Relaxed structures from a DFT study of InMe3 adsorbed on amorphous Al2O3 with 7.2 F per nm²

They can include metastable forms and reference structures, such as a clean host or a free molecule. Learned potentials proposed many of the starting structures, and made any amorphous part.

A slab (Al36C3F8H15InO53), relaxed in r2SCAN+rVV10 with the first 52 atoms held:
116
Lattice="10.3634 0 0 -0.0736 10.699 0 0 0 32" pbc="T T F"
H 0.559 4.656 5
H 9.607 0.713 5.199
H 5.632 10.403 5.731
O 0.467 5.129 5.829
O 9.748 10.666 5.761
H 9.216 6.821 6.071
O 5.081 10.394 6.52
H 5.85 3.325 6.611
H 1.074 0.032 6.696
O 8.667 6.339 6.703
O 9.895 2.857 6.856
O 7.309 9.059 6.923
O 7.394 1.112 7.008
O 5.21 2.731 7.013
O 2.407 3.369 7.13
Al 9.449 4.684 7.081
Al 1.776 5.05 7.104
O 2.843 6.349 7.106
Al 8.641 10.293 7.097
O 1.708 0.529 7.281
Al 1.059 2.227 7.485
Al 5.694 1.061 7.626
O 7.882 4.029 7.639
O 9.609 8.793 7.656
Al 8.473 2.212 7.85
Al 5.698 9.097 7.78
Al 8.071 7.673 7.858
O 3.776 9.044 8.201
Al 3.864 3.176 8.336
O 0.419 4.942 8.326
O 9.387 0.712 8.424
Al 3.141 7.388 8.432
O 4.031 1.361 8.509
O 6.329 7.542 8.528
Al 2.936 10.63 8.5
O 5.972 10.427 8.972
Al 6.879 4.149 9.114
O 0.801 2.328 9.245
O 5.134 4.168 9.174
Al 10.305 8.272 9.16
O 1.593 7.613 9.329
O 9.011 7.104 9.36
O 7.605 2.534 9.503
O 2.728 4.054 9.619
Al 0.226 0.58 9.739
O 4.096 6.629 9.674
Al 0.954 4.024 9.782
O 1.936 10.629 9.955
O 7.274 5.504 10.122
Al 5.875 6.843 10.183
O 9.971 9.604 10.252
Al 4.009 4.947 10.604
Al 8.89 5.91 10.703
Al 5.9 10.124 10.684
O 10.076 4.57 10.914
Al 2.014 7.236 11.035
Al 8.143 1.872 11.058
O 9.818 1.268 11.236
O 6.329 8.401 11.189
O 7.024 0.584 11.494
O 2.485 5.62 11.54
O 5.208 5.734 11.638
O 0.336 7.44 11.653
Al 2.632 10.438 11.672
O 4.481 10.589 11.677
Al 10.104 9.145 11.9
O 2.836 8.515 11.957
O 8.06 3.237 12.164
O 2.315 1.444 12.345
O 5.262 2.52 12.402
O 8.6 5.926 12.497
O 0.995 10.146 12.534
Al 0.464 1.157 12.75
Al 9.511 4.253 12.829
Al 7.051 8.487 12.893
O 8.827 8.535 12.895
Al 5.763 0.748 12.952
Al 3.626 2.345 13.089
F 0.292 2.899 13.11
Al 6.701 3.227 13.318
Al 2.233 5.227 13.28
Al 9.941 6.939 13.303
Al 5.084 5.984 13.368
O 0.52 5.405 13.49
O 3.165 3.872 13.629
Al 2.721 8.156 13.698
O 6.628 9.988 13.686
O 6.413 7.125 13.799
O 3.427 6.542 13.861
O 9.642 0.614 14.012
O 6.092 4.705 14.024
F 4.295 1.034 14.096
O 6.894 1.698 14.137
F 1.022 7.872 14.11
O 8.586 4.232 14.439
Al 7.55 5.777 14.381
Al 7.956 0.361 14.465
F 3.209 9.375 14.685
F 8.961 6.873 14.791
H 1.024 2.705 15.447
In 0.296 0.093 15.967
H 2.419 1.744 16.002
F 8.188 10.628 16.081
C 1.357 1.948 16.154
Al 8.739 4.224 16.234
F 7.467 5.541 16.19
H 9.867 8.197 16.384
F 10.184 4.914 16.682
H 1.217 8.421 16.826
C 0.221 8.86 16.854
H 7.18 2.296 16.955
H 1.23 2.345 17.161
C 8.071 2.791 17.346
H 8.802 2.014 17.579
H 10.296 9.015 17.894
H 7.792 3.236 18.308

A slab (Al36C3F8H15InO53), relaxed in r2SCAN+rVV10 with the first 52 atoms held:
116
Lattice="10.3634 0 0 -0.0736 10.699 0 0 0 32" pbc="T T F"
H 0.559 4.656 5
H 9.607 0.713 5.199
H 5.632 10.403 5.731
O 0.467 5.129 5.829
O 9.748 10.666 5.761
H 9.216 6.821 6.071
O 5.081 10.394 6.52
H 5.85 3.325 6.611
H 1.074 0.032 6.696
O 8.667 6.339 6.703
O 9.895 2.857 6.856
O 7.309 9.059 6.923
O 7.394 1.112 7.008
O 5.21 2.731 7.013
O 2.407 3.369 7.13
Al 9.449 4.684 7.081
Al 1.776 5.05 7.104
O 2.843 6.349 7.106
Al 8.641 10.293 7.097
O 1.708 0.529 7.281
Al 1.059 2.227 7.485
Al 5.694 1.061 7.626
O 7.882 4.029 7.639
O 9.609 8.793 7.656
Al 8.473 2.212 7.85
Al 5.698 9.097 7.78
Al 8.071 7.673 7.858
O 3.776 9.044 8.201
Al 3.864 3.176 8.336
O 0.419 4.942 8.326
O 9.387 0.712 8.424
Al 3.141 7.388 8.432
O 4.031 1.361 8.509
O 6.329 7.542 8.528
Al 2.936 10.63 8.5
O 5.972 10.427 8.972
Al 6.879 4.149 9.114
O 0.801 2.328 9.245
O 5.134 4.168 9.174
Al 10.305 8.272 9.16
O 1.593 7.613 9.329
O 9.011 7.104 9.36
O 7.605 2.534 9.503
O 2.728 4.054 9.619
Al 0.226 0.58 9.739
O 4.096 6.629 9.674
Al 0.954 4.024 9.782
O 1.936 10.629 9.955
O 7.274 5.504 10.122
Al 5.875 6.843 10.183
O 9.971 9.604 10.252
Al 4.009 4.947 10.604
Al 8.886 5.921 10.708
Al 5.887 10.125 10.683
O 10.076 4.581 10.92
Al 2.004 7.236 11.041
Al 8.141 1.867 11.063
O 9.819 1.294 11.2
O 6.323 8.399 11.193
O 6.989 0.604 11.494
O 2.487 5.613 11.546
O 5.209 5.731 11.645
O 0.328 7.448 11.664
Al 2.606 10.442 11.671
O 4.458 10.579 11.669
Al 10.082 9.166 11.913
O 2.828 8.507 11.965
O 8.036 3.244 12.166
O 2.28 1.452 12.314
O 5.178 2.535 12.359
O 8.6 5.923 12.515
O 0.987 10.146 12.538
Al 0.416 1.151 12.754
Al 9.53 4.247 12.802
Al 5.698 0.735 12.943
Al 7.04 8.493 12.899
O 8.815 8.517 12.904
Al 3.562 2.347 13.087
F 0.322 2.922 13.098
Al 6.618 3.206 13.245
Al 2.241 5.223 13.284
Al 9.948 6.958 13.313
Al 5.101 5.993 13.373
O 0.533 5.43 13.503
O 3.111 3.847 13.711
Al 2.734 8.152 13.705
O 6.586 9.989 13.673
O 9.495 0.691 13.842
O 6.433 7.117 13.816
O 3.44 6.527 13.864
O 6.122 4.698 14.009
F 4.233 1.028 14.075
O 6.793 1.713 14.124
F 1.037 7.884 14.153
Al 7.586 5.755 14.333
Al 7.922 0.402 14.394
O 8.677 4.257 14.433
F 3.352 9.301 14.697
F 8.976 6.864 14.827
H 0.852 2.04 15.613
H 1.238 0.308 15.756
F 8.019 10.681 16.067
Al 8.905 4.284 16.166
F 7.526 5.431 16.22
C 1.009 1.218 16.311
H 1.04 4.343 16.66
F 8.413 2.772 16.838
H 0.339 5.942 16.838
H 1.835 1.456 16.98
C 0.165 4.881 17.035
In 9.569 0.923 17.401
H 0.15 4.75 18.121
H 7.466 0.801 19.013
C 8.486 0.453 19.164
H 8.405 10.073 19.315
H 8.915 0.935 20.041

The free adsorbate (C3H9In), relaxed in r2SCAN+rVV10:
13
C3H9In
In 0.002 -0.004 0.005
C -1.653 1.285 -0.541
H -1.976 1.866 0.325
H -2.503 0.72 -0.922
H -1.332 1.994 -1.307
C 1.793 0.855 0.879
H 1.698 1.93 1.026
H 2.65 0.665 0.23
H 2.003 0.384 1.841
C -0.139 -2.142 -0.335
H -0.978 -2.551 0.231
H -0.333 -2.338 -1.391
H 0.769 -2.666 -0.042
